Relaxed structures: MgI2 on WTeSe

In the stack, the two sheets are strained by up to about 3% to share a cell.

The stack (I18Mg9Se13Te13W13), relaxed in r2SCAN+rVV10:
66
Lattice="12.4002 0 0 -6.2001 10.7389 0 0 0 24.6108" pbc="T T F"
Te 5.245 0.277 7.009
Te 8.584 1.101 7.009
Te -0.477 1.926 7.008
Te 2.862 2.753 7.008
Te 6.2 3.579 7.01
Te 9.537 4.404 7.006
Te 0.478 5.231 7.004
Te 3.817 6.058 7.007
Te 7.153 6.884 7.008
Te -1.909 7.71 7.006
Te 1.43 8.538 7.006
Te 4.769 9.363 7.009
Te -4.294 10.189 7.009
W 0 0 8.86
W 3.337 0.826 8.859
W 6.676 1.651 8.86
W 10.016 2.476 8.857
W 0.955 3.304 8.854
W 4.293 4.132 8.858
W 7.631 4.956 8.858
W -1.431 5.78 8.851
W 1.908 6.61 8.852
W 5.246 7.436 8.859
W -3.817 8.26 8.857
W -0.48 9.087 8.855
W 2.861 9.913 8.858
Se 5.243 0.275 10.469
Se 8.584 1.101 10.469
Se -0.473 1.929 10.466
Se 2.862 2.757 10.466
Se 6.2 3.58 10.47
Se 9.542 4.403 10.462
Se 0.478 5.234 10.454
Se 3.814 6.061 10.464
Se 7.154 6.882 10.468
Se -1.909 7.705 10.459
Se 1.425 8.536 10.46
Se 4.767 9.363 10.47
Se -4.292 10.187 10.47
I 6.512 1.365 14.249
I 10.638 1.361 14.25
I 6.511 8.523 14.247
I 2.374 1.362 14.253
I 0.308 4.941 14.262
I 4.445 4.938 14.25
I 8.572 4.945 14.25
I -1.756 8.528 14.258
I 2.382 8.522 14.255
Mg 0.303 0.166 15.94
Mg 4.446 0.171 15.939
Mg 8.577 0.167 15.945
Mg -1.746 3.747 15.926
Mg 2.376 3.762 15.948
Mg 6.519 3.76 15.929
Mg -3.825 7.315 15.941
Mg 0.311 7.334 15.938
Mg 4.449 7.332 15.926
I 0.309 2.556 17.618
I 4.445 2.557 17.617
I 8.578 2.558 17.616
I -1.757 6.135 17.617
I 2.378 6.139 17.618
I 6.508 6.136 17.618
I -3.824 9.713 17.617
I 0.311 9.715 17.618
I 4.443 9.714 17.619
